Relaxed surfaces of VS3Na3O12 (R-3)

Miller indices refer to the conventional cell with roughly a = 13.4 Å, c = 9.1 Å. A slab's termination, or an adsorbate's site, needn't be the most stable one. Unless it was free, the lattice is the bulk crystal's, which may come from another functional.

A (11-20) slab (12 Na, 48 O, 12 S and 4 V atoms, net moment 8 μB), relaxed in r2SCAN:
76
Lattice="8.3215 0 0 3.1618 8.3026 0 0 0 28.6411" pbc="T T F"
O 10.429 7.004 7.594
O 7.999 3.062 8.007
O 3.729 5.206 8.037
Na 4.051 3.019 8.058
S 2.749 6.15 8.565
Na 8.743 7.974 8.914
O 3.646 0.854 9.005
S 7.413 2.803 9.284
O 9.989 5.446 9.336
O 5.984 3.19 9.385
O 7.495 1.321 9.626
O 3.537 7.007 9.554
O 2.423 2.712 9.777
Na 5.559 5.585 9.959
S 3.028 1.398 10.22
O 8.082 3.532 10.425
O 7.486 6.678 10.637
O 1.947 0.517 10.734
V 8.305 0.042 10.93
V 1.586 4.161 10.871
O 9.5 7.829 11.165
O 3.986 1.599 11.3
O 3.426 4.771 11.36
S 8.475 6.871 11.688
O 9.174 5.59 12.043
Na 5.817 2.766 12.116
O 3.73 6.994 12.332
O 8.004 1.322 12.435
O 1.525 2.925 12.456
O 5.41 5.245 12.521
S 3.971 5.524 12.548
O 7.923 7.364 12.952
Na 3.045 0.642 13.318
S 8.698 2.383 13.254
O 7.694 3.391 13.546
O 3.31 5.149 13.782
O 4.731 2.374 14.195
Na 7.016 5.48 14.241
O 0.988 1.789 14.446
Na 10.187 6.985 14.4
O 5.571 7.316 14.859
O 6.347 0.772 15.096
Na 2.674 3.521 15.323
S 5.343 1.78 15.388
O 9.28 5.102 15.689
S 4.91 6.941 16.094
O 3.471 7.221 16.12
O 4.194 1.238 16.185
O 6.037 2.841 16.206
O 5.151 5.472 16.31
Na 8.224 1.397 16.525
O 8.029 6.875 16.598
S 8.727 5.594 16.953
O 1.734 2.564 17.341
O 5.456 7.695 17.281
O 7.703 4.637 17.476
V 5.736 4.121 17.711
V 4.134 0.002 17.77
O 3.772 3.646 17.907
O 9.717 5.788 18.004
O 5.958 0.631 18.216
S 2.691 2.765 18.421
Na 3.322 6.88 18.682
O 3.296 1.451 18.864
O 6.546 2.842 19.015
O 5.344 5.459 19.087
O 8.056 0.973 19.256
O 7.214 7.02 19.305
S 6.628 1.36 19.357
O 2.073 3.309 19.636
Na 8.46 4.492 19.727
S 6.132 6.316 20.076
Na 1.669 1.144 20.583
O 6.042 1.101 20.634
O 5.152 7.26 20.604
O 6.774 5.461 21.047

A (12-32) slab (24 Na, 96 O, 24 S and 8 V atoms, net moment 16 μB), relaxed in r2SCAN with the first 66 atoms held:
152
Lattice="9.7737 0 0 4.3514 15.1737 0 0 0 28.2432" pbc="T T F"
O 12.472 10.929 11.693
O 10.317 6.715 11.811
O 5.595 7.646 11.833
S 8.863 7.078 11.941
S 11.08 10.574 11.897
Na 5.925 5.246 11.965
O 5.768 13.776 12.205
O 3.197 5.882 12.44
Na 3.703 1.272 12.463
O 6.9 3.234 12.549
O 3.816 3.617 12.451
Na 4.848 11.308 12.527
S 7.187 13.39 12.51
V 0 0 12.556
S 6.938 1.783 12.602
Na 9.278 3.866 12.585
V 2.176 7.587 12.556
O 7.225 11.94 12.563
Na 10.422 13.901 12.649
O 10.928 9.292 12.672
O 10.309 11.557 12.661
O 8.357 1.397 12.907
Na 8.2 9.928 13.147
S 3.045 4.599 13.215
S 5.262 8.096 13.171
O 8.53 7.528 13.279
O 3.808 8.458 13.301
O 1.653 4.244 13.42
O 6.01 1.192 13.571
O 5.982 9.293 13.608
O 1.207 1.146 13.672
O 7.573 14.015 13.827
O 5.556 6.947 14.104
O 13.435 14.174 14.139
O 11.418 7.105 14.417
O 3.66 4.8 14.571
O 13.009 11.827 14.636
O 8.63 4.754 14.673
O 3.213 1.702 14.824
O 5.41 12.662 14.942
S 1.822 1.347 15.028
O 10.461 13.592 14.964
Na 10.791 11.192 15.096
S 3.955 13.024 15.072
O 6.283 4.549 15.336
S 7.702 4.163 15.641
Na 8.569 7.219 15.594
O 8.682 9.564 15.582
O 8.063 11.828 15.571
Na 5.363 2.081 15.658
O 7.74 2.713 15.694
V 4.866 5.947 15.687
S 11.804 7.73 15.733
O 11.766 9.18 15.68
Na 4.37 9.812 15.716
V 7.042 13.533 15.687
O 1.669 0.065 15.803
O 1.05 2.33 15.792
Na 10.937 4.674 15.78
O 3.449 7.344 16.038
Na 8.715 0.701 16.278
S 7.911 10.546 16.346
S 10.129 14.043 16.302
O 13.396 13.474 16.41
O 8.674 14.405 16.432
O 6.519 10.191 16.551
O 5.84 5.198 7.369
O 3.711 2.164 7.892
O 8.111 9.605 8.09
O 7.087 11.865 8.166
Na 5.243 7.273 8.338
O 3.113 8.26 8.357
O 6.537 3.148 8.498
S 6.467 4.685 8.576
O 7.509 15.059 8.618
O 5.416 0.605 8.741
O 0.623 1.727 8.683
O 7.822 5.191 8.747
Na 5.314 14.618 8.691
O 5.791 9.899 8.824
S 7.092 10.562 8.787
S 3.938 1.113 8.853
O 10.575 7.898 9.034
O 2.364 6.105 9.248
S 2.252 7.554 9.307
O 12.478 15.05 9.274
V 6.95 1.544 9.396
Na 3.536 10.485 9.379
Na 8.847 13.37 9.358
Na 9.86 5.291 9.538
O 13.436 12.882 9.496
V 9.233 9.25 9.601
O 5.596 4.999 9.74
Na 3.398 3.891 9.773
S 10.071 2.132 10.029
O 7.748 10.617 10.138
O 11.075 13.221 10.072
S 12.42 13.778 10.07
O 3.772 1.616 10.226
O 8.618 2.452 10.184
O 1.02 3.332 10.486
O 10.514 10.369 10.508
O 2.62 8.093 10.659
O 0.642 0.974 10.962
O 8.526 8.23 11.025
O 6.509 1.179 11.285
O 8.15 5.884 11.52
O 8.119 13.961 11.537
O 12.77 14.086 11.503
O 6.49 0.062 16.723
O 6.221 7.034 16.74
O 10.872 7.159 16.706
O 8.131 4.767 16.959
O 10.466 12.89 17.218
O 4.224 4.973 17.281
O 6.598 13.027 17.584
O 8.477 10.751 17.735
O 3.847 2.614 17.758
O 10.868 4.33 18.017
O 6.022 3.495 18.06
O 11.243 10.503 18.105
S 4.569 3.814 18.214
S 6.571 7.342 18.173
O 7.916 7.899 18.171
O 9.044 0.947 18.503
Na 1.468 2.055 18.47
V 9.758 11.871 18.642
Na 4.78 0.656 18.705
O 5.555 8.239 18.747
V 7.69 4.403 18.847
Na 10.145 7.75 18.886
Na 5.682 10.636 18.864
S 6.966 13.566 18.937
O 6.514 6.07 18.97
O 6.854 15.015 18.996
O 8.417 13.223 19.209
S 10.702 4.833 19.391
O 3.427 11.221 19.419
O 6.818 0.756 19.496
O 9.224 5.342 19.502
S 11.899 10.558 19.457
O 4.244 4.219 19.56
O 11.482 6.061 19.625
Na 3.904 6.503 19.553
S 8.173 1.261 19.668
O 8.103 2.799 19.745
O 6.105 12.861 19.887
Na 3.975 13.848 19.905
O 11.905 9.255 20.077
O 10.88 11.515 20.154
O 1.156 3.783 20.351
O 8.8 0.749 20.874

A (3-2-12) slab (24 Na, 96 O, 24 S and 8 V atoms, net moment 16 μB), relaxed in r2SCAN with the first 78 atoms held:
152
Lattice="9.7737 0 0 -4.4337 15.1992 0 0 0 29.633" pbc="T T F"
Na 8.715 3.464 11.659
Na 1.532 5.786 11.722
O 3.222 0.39 11.803
O 9.084 0.737 11.849
S -2.362 10.298 11.81
O 1.669 2.712 11.915
Na 4.177 9.895 12.153
O -0.943 10.331 12.301
O 6.497 3.483 12.444
O 6.11 1.088 12.795
O 6.484 10.761 12.846
O -1.56 13.372 12.796
O 1.68 10.819 12.942
O 4.323 2.758 12.958
S -1.348 6.45 12.963
O 3.687 12.083 13.136
S 5.777 2.445 13.182
Na 4.885 5.515 13.211
O 1.524 13.236 13.168
S 9.378 0.855 13.325
V 2.691 1.65 13.254
O -0.577 5.264 13.34
V 0.474 9.25 13.254
Na 5.836 12.985 13.297
O 7.034 6.417 13.371
O 1.058 0.542 13.549
S 2.295 12.05 13.544
O -0.733 7.681 13.566
O 9.045 2.213 13.712
O 2.507 5.127 13.711
O 4.237 7.738 13.661
O 4.224 15.017 14.064
O 1.891 8.169 14.206
Na 6.545 8.605 14.355
O 3.712 0.588 14.593
O 6.071 2.563 14.658
O 2.159 2.91 14.705
S 3.31 8.202 14.697
Na -0.585 12.713 14.785
Na 2.006 15.036 14.848
S 2.545 4.349 14.936
O 3.696 9.64 14.928
O -0.216 9.987 14.975
O 2.143 11.962 15.04
Na -0.69 3.945 15.278
O 3.964 4.381 15.427
O -2.803 12.733 15.569
O 3.347 7.423 15.922
O 6.584 10.338 15.921
O 1.618 4.812 15.972
S 3.56 0.501 16.089
O 6.588 4.869 16.067
O 4.797 12.008 16.084
O -1.179 6.133 16.262
O 6.431 7.287 16.293
S 6.251 11.695 16.308
Na 5.359 14.765 16.336
V 5.381 3.301 16.379
Na 0.97 7.035 16.422
V 3.164 10.9 16.379
O 2.168 0.468 16.497
S 0.078 10.105 16.451
O -0.103 14.514 16.465
O 4.175 1.732 16.691
S 7.203 6.101 16.67
O 1.532 9.792 16.675
O 9.145 1.789 16.787
O -0.255 11.463 16.838
O 2.981 14.377 16.837
O -0.642 9.067 17.189
O 6.798 2.22 17.332
Na 1.678 2.656 17.48
O 4.186 9.838 17.718
S 8.217 2.252 17.823
O -3.229 11.813 17.784
O 2.633 12.16 17.83
Na 4.322 6.764 17.911
Na 6.914 9.087 17.974
O 6.681 4.686 7.571
O -0.642 4.695 7.657
Na 1.397 5.459 8.284
S 7.88 4.936 8.353
O -1.883 6.493 8.639
Na 3.552 9.946 8.681
O 4.239 12.111 8.728
O 4.662 14.551 8.751
O 4.058 6.373 8.868
O 2.454 13.633 9.342
Na 5.254 4.209 9.402
O 1.305 7.407 9.394
S 3.879 13.357 9.373
O 1.451 9.844 9.581
O 7.777 4.259 9.659
O 1.167 1.644 9.802
O -0.653 8.777 9.835
O 3.234 2.904 10.001
O 1.099 4.059 10.074
V 7.562 7.53 10.132
S 0.821 8.6 10.054
Na -0.205 11.465 10.07
S 4.394 6.945 10.172
O 4.248 8.421 10.197
V -4.185 15.155 10.311
S 1.849 2.844 10.414
O 5.856 6.616 10.475
O -2.43 11.065 10.582
O -0.366 13.646 10.696
O 4.414 13.462 10.775
O -2.749 14.009 10.826
O 3.647 6.288 11.247
Na 1.691 14.598 11.288
O -1.185 6.518 11.466
O 1.102 8.452 11.529
O 7.03 8.858 11.583
S -1.431 14.132 11.562
O 8.599 3.692 18.05
O 4.753 4.099 18.104
S 2.853 13.618 18.071
O 7.04 6.033 18.167
Na -0.27 13.151 18.345
O 2.208 6.262 18.386
O 4.17 13.741 18.807
O 1.787 14.104 18.937
O -2.993 14.288 18.858
O 8.285 1.485 19.051
O -0.001 5.935 19.158
S 4.005 9.706 19.219
V 5.606 12.595 19.322
O 1.607 4.13 19.436
V 8.067 5.021 19.501
S 1.461 5.606 19.461
Na 6.06 1.086 19.563
S 5.034 3.951 19.58
O 4.756 8.491 19.559
O 2.621 9.646 19.632
O 6.508 3.773 19.799
O 4.688 10.907 19.831
O -1.922 8.291 19.974
O 4.404 2.707 20.052
O 4.55 5.143 20.239
Na 0.601 8.341 20.231
O -1.033 14.117 20.291
S -2.458 14.392 20.26
O 1.797 6.178 20.765
O 1.616 0.44 20.905
O -3.241 13.199 20.882
Na 2.303 2.605 20.952
O 7.738 6.057 20.994
Na 4.458 7.092 21.349
S -2.025 7.615 21.28
O 6.497 7.856 21.976
O -0.827 7.864 22.062

A (02-21) slab (18 Na, 72 O, 18 S and 6 V atoms, net moment 12 μB), relaxed in r2SCAN with the first 54 atoms held:
114
Lattice="9.7737 0 0 0.4737 9.7638 0 0 0 29.9046" pbc="T T F"
O 5.925 6.245 11.835
S 6.938 0.531 11.93
O 7.74 3.759 11.88
O 1.164 8.514 12.239
O 7.025 8.858 12.171
O 1.05 3.749 12.276
Na 3.703 0.258 12.384
O 8.357 0.719 12.385
Na 5.363 3.552 12.478
O 3.213 2.646 12.615
O 3.75 5.722 12.554
O 6.01 1.301 12.763
O 1.207 1.386 12.835
O 8.578 6.622 12.809
S 1.822 2.746 13.012
Na 1.532 5.992 13.291
V 0 0 13.633
Na 8.715 3.772 13.975
S 8.426 7.018 14.254
O 9.041 8.378 14.431
O 1.669 3.142 14.457
O 4.237 8.462 14.503
O 6.497 4.041 14.712
O 7.034 7.118 14.652
Na 4.885 6.212 14.788
O 1.891 9.045 14.882
Na 6.545 9.506 14.883
O 9.084 1.249 15.027
O 9.197 6.015 14.991
O 3.222 0.906 15.095
S 3.31 9.233 15.336
O 4.323 3.519 15.431
O 2.507 6.005 15.386
S 5.777 3.294 15.744
O 6.11 1.884 15.812
V 2.691 2.564 16.066
O 9.045 3.244 16.32
S 9.378 1.834 16.388
O 1.058 1.609 16.701
O 3.347 8.887 16.746
S 2.545 5.659 16.796
O 2.159 4.222 17.037
O 6.071 3.879 17.105
O 6.431 8.877 17.141
Na 9.084 5.386 17.25
O 3.964 5.847 17.251
Na 0.97 8.68 17.344
O 8.658 1.087 17.42
O 8.595 7.774 17.481
O 1.618 6.43 17.629
O 3.712 1.987 17.675
O 6.588 6.514 17.701
S 7.203 7.874 17.878
Na 6.44 1.357 18.157
O 7.677 7.684 7.323
O 5.63 6.299 7.385
O 3.569 1.462 7.947
O 5.547 8.678 7.944
S 6.412 7.498 7.951
O 4.162 3.771 8.3
Na 5.877 1.029 8.582
Na 3.402 9.116 8.6
V 5.384 5.174 8.938
S 3.531 2.537 8.956
O 2.15 2.846 9.344
O 6.522 7.006 9.401
O 6.683 4.004 9.712
O 8.959 3.26 9.817
Na 1.127 4.695 10.04
O 1.585 9.155 9.957
O 4.362 2.15 10.102
O 4.146 5.761 10.221
O 8.492 5.515 10.376
O 6.901 0.848 10.517
Na 0.289 1.491 10.516
S 7.996 4.114 10.493
O 9.232 8.222 10.504
O 1.439 6.807 10.605
S 0.916 8.146 10.796
V 7.625 7.194 11.177
O 4.155 7.88 11.393
S 4.478 6.478 11.543
V 5.409 5.114 18.519
Na 4.276 8.728 18.859
S 3.546 2.368 19.132
O 7.038 8.304 19.314
O 4.375 3.617 19.353
O 9.297 3.97 19.418
O 2.055 8.775 19.365
O 2.18 2.664 19.525
O 6.934 4.483 19.731
O 4.786 6.427 19.82
O 4.14 1.254 19.87
Na 1.658 5.23 19.858
O 8.691 6.168 20.018
S 8.326 4.709 20.236
O 7.217 1.315 20.333
Na 9.685 1.682 20.422
O 9.664 8.774 20.38
S 1.404 8.546 20.666
V 8.058 7.833 20.898
O 1.561 7.179 21.142
S 5.057 6.709 21.308
O 6.551 6.71 21.529
O 4.516 8.026 21.55
O 8.374 4.362 21.639
O 1.809 9.585 21.614
S 7.096 1.032 21.771
Na 3.705 0.414 21.996
O 7.453 9.253 21.952
Na 6.115 3.886 22.1
O 4.511 5.615 22.082
O 5.844 1.575 22.331
O 8.281 1.459 22.482

A (12-32) slab (24 Na, 96 O, 24 S and 8 V atoms, net moment 12 μB), relaxed in r2SCAN with the first 62 atoms held:
152
Lattice="9.7737 0 0 4.3514 15.1737 0 0 0 27.3093" pbc="T T F"
O 0.729 1.699 11.366
S 6.214 4.628 11.43
S 3.997 1.131 11.475
Na 5.41 14.473 11.499
O 10.676 7.83 11.738
S 2.321 7.444 12.043
Na 3.188 10.5 11.996
O 13.075 12.844 11.984
O 12.456 15.109 11.973
V 7.083 1.64 12.089
Na 9.755 5.362 12.06
O 2.359 5.994 12.096
V 9.259 9.227 12.089
S 6.423 11.011 12.135
O 6.385 12.461 12.082
Na 8.763 13.093 12.118
O 6.062 3.345 12.205
O 5.443 5.61 12.194
Na 5.556 7.955 12.182
O 7.842 10.624 12.44
S 10.17 2.15 12.704
Na 3.334 3.981 12.68
S 12.304 13.827 12.748
O 3.664 1.581 12.813
O 8.715 2.512 12.834
O 10.912 13.472 12.953
O 1.116 3.346 13.141
O 5.495 10.42 13.104
O 10.466 10.373 13.205
O 2.707 8.068 13.36
O 0.69 1 13.637
O 8.569 8.227 13.672
O 6.552 1.159 13.95
O 12.918 14.028 14.104
O 8.143 5.881 14.169
O 8.115 13.981 14.206
O 12.472 10.929 14.357
O 10.317 6.715 14.475
O 5.595 7.646 14.497
Na 5.925 5.246 14.629
S 8.863 7.078 14.605
S 11.08 10.574 14.561
O 5.768 13.776 14.869
Na 3.703 1.272 15.127
O 3.816 3.617 15.115
O 3.197 5.882 15.104
V 0 0 15.22
O 6.9 3.234 15.213
Na 9.278 3.866 15.249
V 2.176 7.587 15.22
Na 4.848 11.308 15.191
O 7.225 11.94 15.227
S 7.187 13.39 15.174
S 6.938 1.783 15.266
O 10.928 9.292 15.336
O 10.309 11.557 15.325
Na 10.422 13.901 15.313
O 8.357 1.397 15.571
S 5.262 8.096 15.835
Na 8.2 9.928 15.811
S 3.045 4.599 15.879
O 8.53 7.528 15.943
O 3.405 11.455 7.458
O 1.229 4.281 7.686
O 3.428 2.445 7.865
S 5.955 13.949 7.89
O 8.285 2.263 8.017
O 2.689 9.192 8.093
O 6.2 12.071 8.063
O 7.332 14.388 8.065
O 9.86 10.89 8.234
Na 10.341 8.504 8.385
O 4.95 9.782 8.399
S 3.499 10.369 8.409
O 5.923 2.02 8.579
O 11.4 6.484 8.686
O 7.562 9.126 8.756
O 7.364 0.145 8.857
S 7.327 1.605 8.899
S 1.639 5.034 8.861
Na 0.807 2.224 8.993
V 4.27 3.168 8.99
O 8.414 6.927 8.966
Na 3.849 7.335 8.965
V 6.492 10.725 8.994
Na 9.399 14.665 9.011
Na 8.347 4.585 9.052
O 5.12 14.21 9.084
O 3.115 4.729 9.206
Na 12.597 13.134 9.304
S 7.471 7.844 9.585
S 9.584 11.334 9.576
O 6.104 7.372 9.663
O 3.257 10.874 9.772
O 8.12 11.601 9.806
O 10.571 4.585 10
O 10.265 12.58 9.96
O 5.639 4.4 10.068
O 7.667 2.125 10.275
O 9.978 10.223 10.538
O 3.646 2.307 10.583
O 5.964 10.431 10.803
O 7.903 8.195 10.983
O 7.63 15.11 11.038
O 3.252 8.04 11.083
O 5.445 0.796 11.291
O 7.616 4.992 11.269
O 1.643 4.235 16.04
O 3.814 8.432 16.019
O 6.007 1.187 16.226
O 1.356 1.032 16.326
O 5.98 9.291 16.271
O 7.646 13.97 16.507
O 5.613 6.92 16.726
O 13.406 14.178 16.772
O 11.366 7.102 17.034
O 3.619 4.827 17.242
O 8.462 4.642 17.31
O 13.119 11.821 17.349
O 5.49 12.8 17.503
O 10.353 13.526 17.537
O 3.155 1.855 17.646
S 1.788 1.383 17.724
S 4.026 13.067 17.733
Na 10.787 11.267 18.005
O 6.143 4.498 18.103
O 8.491 10.191 18.225
Na 5.41 1.892 18.344
O 0.845 2.3 18.343
Na 10.685 4.642 18.257
V 4.989 6.06 18.319
Na 8.452 7.003 18.316
Na 4.211 9.736 18.299
V 7.118 13.676 18.315
S 7.62 4.193 18.448
S 11.705 7.623 18.41
O 11.668 9.083 18.452
O 1.696 0.101 18.553
O 7.632 2.743 18.624
O 3.336 7.207 18.731
Na 8.692 0.724 18.925
S 10.111 14.032 18.9
O 8.661 14.619 18.91
O 13.524 13.511 19.075
O 6.57 0.035 19.216
O 6.278 10.013 19.244
O 7.41 12.329 19.246
O 10.747 6.964 19.293
O 5.831 6.782 19.445
S 7.656 10.452 19.419
O 8.03 4.946 19.624
O 10.205 12.946 19.851

A (22-43) slab (30 Na, 120 O, 30 S and 10 V atoms, net moment 20 μB), relaxed in r2SCAN with the first 83 atoms held:
190
Lattice="9.7737 0 0 -0.556 21.351 0 0 0 27.8849" pbc="T T F"
O 0.69 0.757 11.575
O 0.543 6.533 11.565
S 8.863 6.911 11.641
Na 4.848 11.182 11.6
O 0.535 11.447 11.696
O 6.552 0.96 11.86
Na 5.925 5.102 11.933
O 0.588 16.338 11.89
O 1.155 9.209 12.039
O 5.558 16.307 11.997
V 2.176 7.505 12.174
O 3.197 5.801 12.309
Na 8.2 9.907 12.415
O 8.011 20.054 12.351
O 7.573 14.05 12.488
O 3.207 20.023 12.458
O 3.816 3.563 12.653
Na 9.278 3.828 12.749
S 5.262 8.099 12.708
O 6.9 3.198 12.806
O 3.808 8.476 12.784
O 3.661 14.252 12.774
O 8.53 7.553 12.899
Na 3.703 1.245 13.009
O 5.982 9.347 12.964
S 6.938 1.771 13.071
O 7.565 17.026 13.055
O 0.861 19.917 13.145
V 0 0 13.287
S 3.045 4.646 13.265
S 6.173 16.705 13.309
O 8.357 1.434 13.429
O 1.653 4.325 13.519
S 2.28 19.58 13.503
O 3.236 12.004 13.609
Na 5.515 20.106 13.565
O 0.688 13.798 13.675
O 5.556 7.099 13.8
O 5.41 12.875 13.79
Na -0.06 17.523 13.825
O 2.318 18.153 13.768
S 3.955 13.252 13.866
O 5.402 17.789 13.921
O 6.01 1.328 14.115
O 1.644 7.301 14.085
O 1.207 1.297 14.222
Na 1.018 11.444 14.158
O 6.021 15.55 14.264
V 7.042 13.846 14.399
O 8.063 12.142 14.534
O 3.66 5.044 14.576
Na 3.293 16.249 14.64
O 8.63 5.013 14.683
O 2.666 20.391 14.714
O 8.682 9.904 14.878
S 0.355 14.44 14.933
O 1.993 9.539 15.031
Na 4.37 10.169 14.974
O 8.674 14.818 15.009
O 8.528 20.594 14.999
O 3.623 13.894 15.124
Na 8.569 7.586 15.234
O 1.075 15.688 15.189
O 3.213 2.016 15.28
S 2.031 8.112 15.296
O 6.283 4.908 15.37
S 1.822 1.695 15.534
V 4.866 6.341 15.512
S 7.911 10.988 15.49
S 7.702 4.57 15.728
O 3.449 7.775 15.654
O 6.519 10.666 15.744
Na 1.164 5.096 15.79
O 8.102 18.346 15.835
O 5.554 20.14 15.9
Na 5.363 2.513 16.05
O 7.74 3.144 15.993
O 0.649 13.44 16.025
O 0.502 19.216 16.015
O 1.05 2.779 16.146
S 8.822 19.594 16.091
O 1.103 7.67 16.341
O 6.511 13.643 16.31
O 6.761 10.087 6.563
O 5.583 3.648 7.649
O 7.636 8.2 7.926
S 7.036 9.62 7.878
O 3.357 7.504 8.012
O 3.582 1.399 8.314
O 1.941 13.372 8.307
O 0.968 7.598 8.41
O 8.237 10.362 8.516
Na 3.62 9.977 8.612
O 7.572 4.649 8.655
Na -0.269 12.473 8.692
S 6.233 4.091 8.849
O 5.901 9.618 8.803
O 3.98 12.182 8.81
S 2.322 7.047 8.923
V 9.288 8.699 8.921
O 4.03 14.611 8.983
O 2.143 5.616 9.051
Na 5.682 7.183 9.084
S 3.173 13.363 9.077
O 5.564 0.334 9.223
O 0.717 0.973 9.19
S 4.008 0.559 9.404
Na -0.112 4.609 9.435
O 2.9 20.552 9.387
Na 3.397 3.435 9.615
O 5.375 5.039 9.624
O 0.981 15.835 9.605
Na 0.621 20.074 9.686
O 6.343 2.911 9.847
O 0.765 10.04 9.753
V 7.021 1.147 9.985
O 7.539 20.841 10.085
O 2.61 7.72 10.234
O 8.171 13.649 10.241
S 0.421 1.683 10.409
O 1.448 18.106 10.418
O 8.221 18.595 10.431
O 8.744 2.104 10.467
O 1.166 2.939 10.586
O 8.589 7.942 10.563
O 2.831 13.457 10.568
Na 3.796 18.799 10.61
O 3.83 1.223 10.7
S 1.422 16.676 10.705
O 2.75 10.644 10.904
O 5.806 13.622 10.87
Na 8.155 16.329 10.915
V 4.171 14.929 11.012
S 7.42 19.658 11.018
S 1.345 10.372 11.11
O 2.898 16.371 11.07
O 6.024 19.314 11.24
S 7.187 13.248 11.264
O 8.134 5.68 11.377
O 5.595 7.487 11.437
Na 0.703 13.919 11.444
O 7.2 11.811 11.531
Na 8.48 1.037 16.44
O 6.237 7.618 16.398
O 1.693 0.541 16.507
V 2.211 20.178 16.613
Na 5.812 17.919 16.734
O 8.533 11.342 16.826
O 8.106 5.411 16.932
O 3.679 16.609 16.872
O 3.334 11.451 17.026
Na 9.213 16.62 17.046
S 5.23 20.797 17.182
O 3.706 21.146 17.187
O 6.422 0.767 17.281
O 4.255 5.719 17.293
O 8.5 20.233 17.345
Na 3.737 14.29 17.392
O 6.9 15.831 17.369
V -0.113 12.674 17.612
S 6.859 14.397 17.577
O 2.621 18.657 17.592
S 6.59 8.198 17.726
O 7.986 8.604 17.681
O 1.493 16.528 17.929
O 3.812 3.454 18.005
Na 5.59 11.539 17.993
O 8.265 13.984 17.999
S 2.813 17.161 17.961
O 0.862 4.966 18.066
O 5.641 9.208 18.148
O 5.989 4.316 18.332
S 2.734 11.089 18.327
O 5.482 19.901 18.285
S 4.5 4.675 18.372
Na 0.404 8.562 18.352
O 2.386 9.661 18.407
O 1.38 11.848 18.449
Na 1.733 2.843 18.53
O 5.89 13.926 18.557
V 7.456 5.482 18.732
O 6.457 7.076 18.773
Na 3.499 7.578 18.965
O 3.467 17.089 19.233
S 0.757 5.456 19.447
O 3.59 11.533 19.408
O 4.154 5.282 19.631
O 1.324 6.802 19.583
O 8.991 5.667 19.739
O 1.227 4.467 20.384
